Relaxed structures from a DFT study of the gas-phase ligand exchange BF3 + BCl3 → BClF2 + BCl2F

They can include metastable forms and fragments. Learned potentials proposed many of the starting structures.

An intermediate (2 B, 3 Cl and 3 F atoms, singlet), relaxed in ωB97X-D3(BJ):
8
pbc="F F F"
F -1.834 0.669 1.115
B -1.071 0.694 0.033
F -0.59 -0.705 -0.317
F -1.451 1.344 -1.056
Cl 1.338 -1.73 1.304
B 0.967 -0.654 -0.038
Cl 0.818 1.207 0.524
Cl 1.823 -0.825 -1.565
